Relaxed structures from a DFT study of interstitial vanadium (V, which isn't a vacancy) in SiGe (F-43m)

They can include metastable forms and reference structures, such as a clean host or a free molecule. Learned potentials proposed many of the starting structures, and made any amorphous part.

A periodic cell (Ge108Si108V, charge +2, net moment 3 μB), relaxed in HSE06:
217
Lattice="-0.0001 0 -16.6403 16.6402 0 0.0001 0 -16.6402 0" pbc="T T T"
Ge 2.773 -13.869 -16.639
Ge 8.309 -13.879 -16.629
Ge 13.926 -13.926 -16.582
Ge 11.093 -11.093 -16.598
Ge 2.774 -8.318 -16.639
Ge 8.261 -8.261 -16.582
Ge 13.879 -8.309 -16.629
Ge 5.538 -5.537 -16.635
Ge 2.774 -2.773 -16.639
Ge 8.318 -2.774 -16.638
Ge 13.869 -2.773 -16.638
Ge 0.01 -0.01 -16.635
Si 1.39 -15.256 -15.252
Si 4.158 -12.484 -15.251
Si 1.39 -9.703 -15.251
Si 4.157 -6.931 -15.252
Si 1.389 -4.159 -15.252
Si 6.931 -4.157 -15.252
Si 12.484 -4.158 -15.251
Si 4.159 -1.389 -15.252
Si 9.703 -1.389 -15.251
Si 15.256 -1.39 -15.252
Si 6.923 -15.264 -15.244
Si 12.469 -15.273 -15.234
Si 9.689 -12.499 -15.244
Si 15.274 -12.469 -15.234
Si 6.914 -9.719 -15.234
Si 12.498 -9.689 -15.244
Si 9.719 -6.914 -15.234
Si 15.264 -6.923 -15.244
Ge 0.01 -13.873 -13.858
Ge 5.543 -13.868 -13.864
Ge 11.095 -13.868 -13.858
Ge 2.774 -11.094 -13.866
Ge 8.319 -11.092 -13.859
Ge 13.868 -11.095 -13.858
Ge 0.004 -8.319 -13.864
Ge 5.538 -8.314 -13.858
Ge 11.092 -8.319 -13.859
Ge 2.773 -5.545 -13.865
Ge 8.314 -5.537 -13.858
Ge 13.868 -5.543 -13.864
Ge 0.002 -2.774 -13.865
Ge 5.545 -2.773 -13.865
Ge 11.094 -2.774 -13.866
Ge 2.774 -0.002 -13.865
Ge 8.319 -0.004 -13.864
Ge 13.873 -0.01 -13.858
Si 4.159 -15.256 -12.479
Si 9.703 -15.257 -12.478
Si 15.256 -15.256 -12.477
Si 1.391 -12.48 -12.477
Si 6.931 -12.484 -12.478
Si 12.481 -12.481 -12.476
Si 4.157 -9.707 -12.477
Si 9.706 -9.706 -12.476
Si 15.257 -9.703 -12.478
Si 1.389 -6.932 -12.479
Si 6.932 -6.931 -12.477
Si 12.484 -6.931 -12.478
Si 4.159 -4.159 -12.48
Si 9.707 -4.157 -12.477
Si 15.256 -4.159 -12.479
Si 1.388 -1.388 -12.48
Si 6.932 -1.389 -12.479
Si 12.48 -1.39 -12.477
Ge 2.774 -13.869 -11.094
Ge 8.318 -13.869 -11.094
Ge 13.869 -13.869 -11.094
Ge 0.001 -11.094 -11.094
Ge 5.546 -11.094 -11.094
Ge 11.094 -11.094 -11.094
Ge 2.774 -8.318 -11.094
Ge 8.318 -8.318 -11.094
Ge 13.869 -8.318 -11.094
Ge 0.002 -5.545 -11.095
Ge 5.545 -5.545 -11.093
Ge 11.094 -5.546 -11.094
Ge 2.774 -2.773 -11.094
Ge 8.318 -2.773 -11.094
Ge 13.869 -2.774 -11.094
Ge 0.002 -0.002 -11.093
Ge 5.545 -0.002 -11.095
Ge 11.094 -0.001 -11.094
Si 1.389 -15.256 -9.709
Si 6.932 -15.256 -9.71
Si 12.484 -15.257 -9.71
Si 4.157 -12.48 -9.711
Si 9.707 -12.481 -9.712
Si 15.257 -12.484 -9.71
Si 1.391 -9.707 -9.711
Si 6.931 -9.703 -9.71
Si 12.481 -9.706 -9.712
Si 4.159 -6.932 -9.709
Si 9.703 -6.931 -9.71
Si 15.256 -6.931 -9.71
Si 1.388 -4.159 -9.708
Si 6.932 -4.159 -9.709
Si 12.48 -4.157 -9.711
Si 4.16 -1.388 -9.708
Si 9.707 -1.39 -9.711
Si 15.256 -1.389 -9.709
Ge 0.004 -13.868 -8.324
Ge 5.538 -13.873 -8.33
Ge 11.092 -13.868 -8.329
Ge 2.774 -11.094 -8.322
Ge 8.319 -11.095 -8.329
Ge 13.868 -11.092 -8.329
Ge 0.01 -8.314 -8.33
Ge 5.543 -8.319 -8.324
Ge 11.096 -8.319 -8.329
Ge 2.774 -5.545 -8.323
Ge 8.319 -5.543 -8.324
Ge 13.873 -5.537 -8.33
Ge 0.002 -2.773 -8.323
Ge 5.545 -2.774 -8.323
Ge 11.094 -2.774 -8.321
Ge 2.773 -0.002 -8.323
Ge 8.314 -0.009 -8.33
Ge 13.868 -0.004 -8.324
Si 9.719 -15.273 -6.953
Si 6.914 -12.469 -6.953
Si 15.274 -9.719 -6.953
Si 12.469 -6.914 -6.954
Si 4.157 -15.256 -6.936
Si 15.264 -15.264 -6.944
Si 1.39 -12.484 -6.937
Si 12.499 -12.498 -6.944
Si 4.158 -9.703 -6.937
Si 9.689 -9.689 -6.944
Si 1.39 -6.931 -6.936
Si 6.923 -6.923 -6.944
Si 4.159 -4.159 -6.936
Si 9.703 -4.158 -6.937
Si 15.256 -4.157 -6.936
Si 1.389 -1.389 -6.936
Si 6.932 -1.39 -6.936
Si 12.484 -1.39 -6.937
Ge 8.261 -13.926 -5.606
Ge 13.879 -13.879 -5.559
Ge 11.094 -11.094 -5.59
Ge 8.309 -8.309 -5.559
Ge 13.926 -8.261 -5.606
Ge 0.01 -5.537 -5.553
Ge 5.538 -0.01 -5.553
Ge 2.774 -13.869 -5.549
Ge 0.009 -11.092 -5.548
Ge 5.538 -11.095 -5.548
Ge 2.773 -8.318 -5.549
Ge 5.543 -5.543 -5.548
Ge 11.096 -5.538 -5.548
Ge 2.774 -2.774 -5.549
Ge 8.318 -2.773 -5.549
Ge 13.869 -2.774 -5.549
Ge 0.004 -0.004 -5.548
Ge 11.092 -0.009 -5.548
Si 1.39 -15.257 -4.164
Si 12.498 -15.264 -4.178
Si 4.155 -12.481 -4.161
Si 9.642 -12.545 -4.225
Si 15.264 -12.499 -4.178
Si 1.392 -9.706 -4.161
Si 6.923 -9.689 -4.178
Si 12.546 -9.642 -4.226
Si 4.158 -6.931 -4.164
Si 9.689 -6.923 -4.179
Si 1.391 -4.157 -4.16
Si 6.931 -4.158 -4.164
Si 12.481 -4.155 -4.161
Si 4.157 -1.391 -4.16
Si 9.707 -1.392 -4.161
Si 15.257 -1.389 -4.164
Si 6.914 -15.273 -4.149
Si 15.274 -6.914 -4.149
Ge 0.009 -13.868 -2.772
Ge 5.538 -13.868 -2.776
Ge 11.094 -13.91 -2.774
Ge 2.774 -11.094 -2.774
Ge 8.277 -11.094 -2.773
V 11.094 -11.094 -2.774
Ge 13.91 -11.094 -2.774
Ge 0.009 -8.319 -2.776
Ge 5.538 -8.319 -2.772
Ge 11.094 -8.277 -2.774
Ge 2.774 -5.546 -2.774
Ge 8.319 -5.538 -2.772
Ge 13.868 -5.538 -2.775
Ge 0.001 -2.774 -2.774
Ge 5.546 -2.774 -2.774
Ge 11.094 -2.774 -2.774
Ge 2.774 -0.001 -2.774
Ge 8.319 -0.009 -2.776
Ge 13.868 -0.009 -2.772
Si 4.158 -15.257 -1.383
Si 9.689 -15.264 -1.369
Si 15.273 -15.273 -1.399
Si 1.392 -12.481 -1.387
Si 6.923 -12.498 -1.369
Si 4.155 -9.706 -1.387
Si 15.264 -9.689 -1.369
Si 1.39 -6.931 -1.383
Si 6.914 -6.914 -1.399
Si 12.499 -6.923 -1.369
Si 4.157 -4.157 -1.387
Si 9.707 -4.155 -1.387
Si 15.257 -4.158 -1.383
Si 1.391 -1.39 -1.388
Si 6.931 -1.39 -1.383
Si 12.481 -1.392 -1.387
Si 12.545 -12.545 -1.322
Si 9.642 -9.642 -1.322
Ge 0.009 -11.095 0.001
Ge 5.538 -11.092 0.001
Ge 0.004 -5.543 0.001
Ge 11.092 -5.538 0.001
Ge 5.544 -0.004 0.001
Ge 11.096 -0.009 0.001

A periodic cell (Ge108Si108V, net moment 5 μB), relaxed in HSE06:
217
Lattice="-0.0001 0 -16.6403 16.6402 0 0.0001 0 -16.6402 0" pbc="T T T"
Ge 8.314 -13.874 -16.637
Ge 13.899 -13.899 -16.609
Ge 11.088 -11.088 -16.567
Ge 8.282 -8.282 -16.604
Ge 13.874 -8.314 -16.637
Si 1.387 -15.253 -15.254
Si 6.931 -15.256 -15.25
Si 4.159 -12.481 -15.252
Si 1.39 -9.706 -15.252
Si 4.16 -6.934 -15.253
Si 15.256 -6.931 -15.25
Si 1.387 -4.159 -15.254
Si 6.934 -4.16 -15.253
Si 12.481 -4.16 -15.253
Si 4.159 -1.387 -15.254
Si 9.706 -1.389 -15.252
Si 15.253 -1.386 -15.254
Si 12.471 -15.261 -15.244
Si 9.692 -12.495 -15.245
Si 15.262 -12.471 -15.244
Si 6.924 -9.715 -15.242
Si 12.495 -9.693 -15.245
Si 9.716 -6.924 -15.242
Ge 0.003 -13.867 -13.863
Ge 5.546 -13.867 -13.865
Ge 11.09 -13.869 -13.862
Ge 2.774 -11.094 -13.865
Ge 8.318 -11.097 -13.862
Ge 13.87 -11.09 -13.862
Ge 0.001 -8.321 -13.866
Ge 5.543 -8.319 -13.862
Ge 11.098 -8.318 -13.862
Ge 2.773 -5.546 -13.867
Ge 8.319 -5.543 -13.862
Ge 13.867 -5.546 -13.865
Ge 0 -2.773 -13.868
Ge 5.546 -2.773 -13.867
Ge 11.094 -2.774 -13.865
Ge 2.773 0 -13.867
Ge 8.321 -0.001 -13.866
Ge 13.867 -0.002 -13.863
Si 4.159 -15.254 -12.481
Si 9.706 -15.256 -12.474
Si 15.254 -15.253 -12.48
Si 1.387 -12.479 -12.479
Si 6.93 -12.481 -12.475
Si 12.48 -12.479 -12.481
Si 4.16 -9.708 -12.478
Si 9.708 -9.708 -12.481
Si 15.256 -9.706 -12.474
Si 1.388 -6.934 -12.481
Si 6.934 -6.934 -12.479
Si 12.482 -6.931 -12.475
Si 4.16 -4.16 -12.481
Si 9.708 -4.16 -12.478
Si 15.254 -4.159 -12.481
Si 1.387 -1.386 -12.481
Si 6.934 -1.387 -12.481
Si 12.479 -1.386 -12.479
Ge 2.771 -13.868 -11.096
Ge 8.319 -13.868 -11.091
Ge 13.867 -13.867 -11.095
Ge 0.001 -11.094 -11.091
Ge 5.546 -11.094 -11.091
Ge 11.094 -11.093 -11.093
Ge 2.775 -8.319 -11.095
Ge 8.321 -8.321 -11.095
Ge 13.868 -8.319 -11.091
Ge 0.001 -5.546 -11.096
Ge 5.547 -5.546 -11.094
Ge 11.094 -5.546 -11.091
Ge 2.773 -2.773 -11.095
Ge 8.319 -2.775 -11.095
Ge 13.868 -2.771 -11.096
Ge 0 0 -11.094
Ge 5.546 -0.001 -11.096
Ge 11.094 -0.001 -11.091
Si 1.387 -15.254 -9.708
Si 6.932 -15.255 -9.71
Si 12.482 -15.253 -9.707
Si 4.155 -12.48 -9.712
Si 9.708 -12.48 -9.708
Si 15.253 -12.481 -9.707
Si 1.392 -9.708 -9.711
Si 6.934 -9.706 -9.707
Si 12.48 -9.708 -9.708
Si 4.16 -6.933 -9.708
Si 9.706 -6.934 -9.707
Si 15.255 -6.932 -9.71
Si 1.387 -4.16 -9.708
Si 6.933 -4.16 -9.708
Si 12.48 -4.155 -9.712
Si 4.16 -1.387 -9.708
Si 9.708 -1.392 -9.711
Si 15.254 -1.387 -9.708
Ge 0.001 -13.868 -8.323
Ge 5.539 -13.869 -8.331
Ge 11.096 -13.864 -8.322
Ge 2.775 -11.094 -8.323
Ge 8.322 -11.091 -8.323
Ge 13.865 -11.096 -8.322
Ge 0.007 -8.318 -8.33
Ge 5.546 -8.319 -8.322
Ge 11.091 -8.323 -8.323
Ge 2.774 -5.547 -8.322
Ge 8.32 -5.546 -8.322
Ge 13.869 -5.539 -8.331
Ge 0.001 -2.773 -8.322
Ge 5.547 -2.774 -8.322
Ge 11.094 -2.774 -8.323
Ge 2.773 0 -8.322
Ge 8.318 -0.007 -8.33
Ge 13.868 -0.001 -8.322
Si 6.918 -12.472 -6.951
Si 12.472 -6.918 -6.951
Si 4.159 -15.253 -6.936
Si 9.715 -15.269 -6.95
Si 15.256 -15.256 -6.938
Si 1.39 -12.481 -6.939
Si 12.488 -12.487 -6.927
Si 4.159 -9.707 -6.938
Si 9.699 -9.699 -6.929
Si 15.269 -9.715 -6.95
Si 1.388 -6.934 -6.936
Si 6.931 -6.931 -6.938
Si 4.16 -4.16 -6.935
Si 9.707 -4.159 -6.937
Si 15.253 -4.159 -6.936
Si 1.387 -1.387 -6.935
Si 6.934 -1.388 -6.936
Si 12.481 -1.39 -6.939
Ge 2.775 -13.867 -5.55
Ge 8.276 -13.911 -5.593
Ge 11.091 -11.091 -5.555
Ge 13.911 -8.276 -5.593
Ge 0.005 -5.542 -5.55
Ge 5.542 -0.005 -5.55
Ge 13.874 -13.874 -5.546
Ge 0.006 -11.095 -5.55
Ge 5.542 -11.092 -5.548
Ge 2.773 -8.321 -5.549
Ge 8.315 -8.315 -5.546
Ge 5.546 -5.546 -5.548
Ge 11.092 -5.543 -5.548
Ge 2.774 -2.774 -5.549
Ge 8.321 -2.773 -5.549
Ge 13.867 -2.775 -5.55
Ge 0.001 -0.001 -5.547
Ge 11.096 -0.005 -5.549
Si 1.391 -15.255 -4.163
Si 6.921 -15.266 -4.152
Si 12.489 -15.262 -4.17
Si 4.16 -12.48 -4.161
Si 9.647 -12.549 -4.209
Si 15.263 -12.489 -4.17
Si 1.387 -9.707 -4.162
Si 6.929 -9.7 -4.168
Si 12.551 -9.649 -4.209
Si 4.158 -6.933 -4.163
Si 9.701 -6.93 -4.167
Si 15.267 -6.921 -4.151
Si 1.389 -4.158 -4.16
Si 6.933 -4.158 -4.163
Si 12.48 -4.16 -4.161
Si 4.159 -1.389 -4.16
Si 9.707 -1.387 -4.161
Si 15.255 -1.39 -4.163
Ge 0.008 -13.868 -2.777
Ge 5.543 -13.866 -2.772
Ge 11.089 -13.909 -2.785
Ge 2.774 -11.093 -2.775
Ge 8.295 -11.094 -2.783
V 11.096 -11.096 -2.758
Ge 13.912 -11.089 -2.786
Ge 0.005 -8.32 -2.772
Ge 5.54 -8.32 -2.776
Ge 11.094 -8.296 -2.783
Ge 2.774 -5.546 -2.774
Ge 8.321 -5.541 -2.776
Ge 13.866 -5.544 -2.772
Ge 0.001 -2.774 -2.774
Ge 5.547 -2.774 -2.774
Ge 11.094 -2.774 -2.775
Ge 2.775 -0.001 -2.774
Ge 8.32 -0.005 -2.772
Ge 13.868 -0.007 -2.776
Si 4.159 -15.255 -1.385
Si 9.699 -15.259 -1.379
Si 15.263 -15.263 -1.4
Si 1.388 -12.48 -1.387
Si 6.932 -12.486 -1.381
Si 4.159 -9.708 -1.387
Si 15.26 -9.699 -1.379
Si 1.39 -6.931 -1.385
Si 6.92 -6.92 -1.399
Si 12.486 -6.933 -1.381
Si 4.158 -4.158 -1.388
Si 9.708 -4.159 -1.387
Si 15.255 -4.159 -1.385
Si 1.387 -1.387 -1.388
Si 6.931 -1.39 -1.385
Si 12.48 -1.388 -1.387
Si 12.52 -12.518 -1.333
Si 9.663 -9.665 -1.318
Ge 2.773 -13.867 0.001
Ge 0.004 -11.092 0.002
Ge 5.544 -11.095 0
Ge 2.775 -8.32 0.001
Ge 0.002 -5.546 0
Ge 5.541 -5.541 0.001
Ge 11.095 -5.545 0
Ge 2.772 -2.772 -0.001
Ge 8.32 -2.775 0.001
Ge 13.867 -2.773 0.001
Ge 0.003 -0.002 0
Ge 5.546 -0.001 0
Ge 11.092 -0.004 0.001

A periodic cell (Ge108Si108V, charge +1, net moment 4 μB), relaxed in HSE06:
217
Lattice="-0.0001 0 -16.6403 16.6402 0 0.0001 0 -16.6402 0" pbc="T T T"
Ge 8.313 -13.876 -16.632
Ge 13.881 -13.881 -16.627
Ge 0.009 -11.092 -16.638
Ge 11.076 -11.076 -16.564
Ge 8.27 -8.27 -16.602
Ge 13.876 -8.313 -16.632
Ge 5.536 -5.536 -16.638
Ge 11.092 -0.009 -16.638
Si 1.386 -15.253 -15.255
Si 12.469 -15.257 -15.251
Si 4.161 -12.483 -15.254
Si 15.257 -12.469 -15.251
Si 1.393 -9.704 -15.251
Si 4.158 -6.931 -15.253
Si 1.387 -4.158 -15.254
Si 6.931 -4.158 -15.253
Si 12.483 -4.161 -15.254
Si 4.158 -1.387 -15.254
Si 9.704 -1.393 -15.251
Si 15.253 -1.386 -15.255
Si 6.928 -15.261 -15.247
Si 9.688 -12.498 -15.239
Si 6.921 -9.716 -15.241
Si 12.498 -9.689 -15.239
Si 9.716 -6.921 -15.241
Si 15.261 -6.928 -15.247
Ge -0.001 -13.867 -13.869
Ge 5.545 -13.868 -13.865
Ge 11.092 -13.87 -13.859
Ge 2.777 -11.094 -13.866
Ge 8.316 -11.095 -13.858
Ge 13.87 -11.092 -13.859
Ge 0.003 -8.321 -13.865
Ge 5.541 -8.317 -13.862
Ge 11.095 -8.316 -13.858
Ge 2.773 -5.545 -13.867
Ge 8.317 -5.541 -13.862
Ge 13.868 -5.545 -13.865
Ge 0 -2.772 -13.868
Ge 5.545 -2.773 -13.867
Ge 11.094 -2.776 -13.866
Ge 2.772 0 -13.868
Ge 8.321 -0.003 -13.865
Ge 13.867 0.001 -13.869
Si 4.158 -15.255 -12.481
Si 9.704 -15.257 -12.475
Si 15.253 -15.253 -12.482
Si 1.384 -12.479 -12.484
Si 6.929 -12.482 -12.475
Si 12.48 -12.48 -12.478
Si 4.159 -9.707 -12.477
Si 9.707 -9.707 -12.479
Si 15.258 -9.704 -12.475
Si 1.388 -6.932 -12.48
Si 6.933 -6.932 -12.48
Si 12.482 -6.929 -12.475
Si 4.16 -4.16 -12.481
Si 9.707 -4.159 -12.477
Si 15.255 -4.158 -12.481
Si 1.387 -1.386 -12.482
Si 6.932 -1.388 -12.48
Si 12.479 -1.384 -12.484
Ge 2.769 -13.867 -11.099
Ge 8.318 -13.868 -11.092
Ge 13.868 -13.868 -11.094
Ge 0.002 -11.094 -11.092
Ge 5.546 -11.093 -11.091
Ge 11.094 -11.094 -11.094
Ge 2.774 -8.318 -11.094
Ge 8.319 -8.319 -11.095
Ge 13.868 -8.318 -11.092
Ge 0.001 -5.545 -11.096
Ge 5.546 -5.546 -11.094
Ge 11.093 -5.546 -11.091
Ge 2.773 -2.773 -11.095
Ge 8.318 -2.774 -11.094
Ge 13.868 -2.769 -11.099
Ge 0 0 -11.096
Ge 5.545 -0.001 -11.096
Ge 11.094 -0.002 -11.091
Si 1.387 -15.255 -9.711
Si 6.932 -15.255 -9.71
Si 12.483 -15.254 -9.707
Si 4.154 -12.48 -9.714
Si 9.708 -12.481 -9.709
Si 15.254 -12.483 -9.707
Si 1.391 -9.707 -9.709
Si 6.934 -9.704 -9.707
Si 12.481 -9.708 -9.709
Si 4.16 -6.933 -9.708
Si 9.704 -6.934 -9.707
Si 15.255 -6.931 -9.71
Si 1.387 -4.16 -9.709
Si 6.933 -4.16 -9.708
Si 12.48 -4.154 -9.714
Si 4.16 -1.387 -9.709
Si 9.707 -1.391 -9.709
Si 15.255 -1.387 -9.71
Ge 0.003 -13.868 -8.323
Ge 5.536 -13.87 -8.332
Ge 11.095 -13.865 -8.322
Ge 2.777 -11.093 -8.322
Ge 8.324 -11.093 -8.324
Ge 13.865 -11.095 -8.322
Ge 0.006 -8.317 -8.327
Ge 5.546 -8.319 -8.322
Ge 11.093 -8.323 -8.324
Ge 2.774 -5.546 -8.322
Ge 8.32 -5.546 -8.322
Ge 13.87 -5.536 -8.332
Ge 0.001 -2.773 -8.323
Ge 5.546 -2.774 -8.322
Ge 11.093 -2.777 -8.322
Ge 2.773 -0.001 -8.323
Ge 8.317 -0.006 -8.327
Ge 13.868 -0.003 -8.323
Si 6.913 -12.469 -6.955
Si 12.469 -6.913 -6.955
Si 4.158 -15.255 -6.937
Si 9.716 -15.267 -6.947
Si 15.261 -15.261 -6.94
Si 1.393 -12.482 -6.939
Si 12.488 -12.488 -6.928
Si 4.161 -9.704 -6.934
Si 9.7 -9.7 -6.93
Si 15.267 -9.716 -6.947
Si 1.389 -6.932 -6.936
Si 6.928 -6.928 -6.94
Si 4.16 -4.16 -6.935
Si 9.704 -4.161 -6.934
Si 15.255 -4.158 -6.936
Si 1.388 -1.388 -6.936
Si 6.933 -1.389 -6.936
Si 12.482 -1.392 -6.939
Ge 8.27 -13.906 -5.598
Ge 13.876 -13.876 -5.555
Ge 0.01 -11.095 -5.552
Ge 11.092 -11.092 -5.55
Ge 8.314 -8.314 -5.554
Ge 13.906 -8.27 -5.598
Ge 0.006 -5.541 -5.551
Ge 5.541 -0.006 -5.551
Ge 11.095 -0.009 -5.552
Ge 2.776 -13.868 -5.55
Ge 5.544 -11.093 -5.545
Ge 2.773 -8.319 -5.549
Ge 5.546 -5.546 -5.549
Ge 11.093 -5.544 -5.545
Ge 2.774 -2.774 -5.55
Ge 8.319 -2.773 -5.549
Ge 13.868 -2.776 -5.55
Ge 0.004 -0.003 -5.548
Si 1.393 -15.258 -4.164
Si 6.921 -15.267 -4.152
Si 12.498 -15.269 -4.179
Si 9.668 -12.569 -4.2
Si 4.159 -12.481 -4.16
Si 15.27 -12.498 -4.18
Si 1.39 -9.707 -4.161
Si 6.939 -9.7 -4.168
Si 12.57 -9.669 -4.199
Si 4.161 -6.934 -4.164
Si 9.7 -6.938 -4.168
Si 15.267 -6.921 -4.152
Si 1.391 -4.159 -4.161
Si 6.934 -4.161 -4.164
Si 12.481 -4.159 -4.16
Si 4.159 -1.391 -4.161
Si 9.707 -1.389 -4.161
Si 15.258 -1.393 -4.164
Ge 0.01 -13.87 -2.776
Ge 5.546 -13.865 -2.773
Ge 11.076 -13.943 -2.792
Ge 2.775 -11.094 -2.774
Ge 8.318 -11.092 -2.776
V 11.116 -11.115 -2.752
Ge 13.945 -11.076 -2.792
Ge 0.01 -8.316 -2.773
Ge 5.544 -8.323 -2.775
Ge 11.092 -8.318 -2.776
Ge 2.777 -5.546 -2.775
Ge 8.324 -5.544 -2.775
Ge 13.865 -5.546 -2.773
Ge 0.002 -2.777 -2.774
Ge 5.546 -2.777 -2.775
Ge 11.094 -2.774 -2.774
Ge 2.777 -0.002 -2.774
Ge 8.317 -0.009 -2.773
Ge 13.87 -0.009 -2.776
Si 4.161 -15.254 -1.385
Si 9.689 -15.269 -1.37
Si 15.257 -15.257 -1.399
Si 1.39 -12.48 -1.388
Si 6.94 -12.488 -1.38
Si 12.497 -12.495 -1.372
Si 4.159 -9.708 -1.387
Si 15.27 -9.688 -1.37
Si 1.393 -6.929 -1.386
Si 6.913 -6.913 -1.399
Si 12.488 -6.94 -1.38
Si 4.154 -4.154 -1.388
Si 9.708 -4.159 -1.387
Si 15.254 -4.161 -1.385
Si 1.385 -1.384 -1.389
Si 6.929 -1.392 -1.386
Si 12.48 -1.39 -1.388
Si 9.668 -9.668 -1.298
Ge 2.774 -13.868 0
Ge 5.546 -11.095 -0.003
Ge 2.776 -8.318 0
Ge 0.003 -5.545 0
Ge 11.095 -5.546 -0.003
Ge 2.769 -2.769 0
Ge 8.319 -2.776 0
Ge 13.868 -2.773 0
Ge -0.001 0.001 -0.001
Ge 5.545 -0.003 0
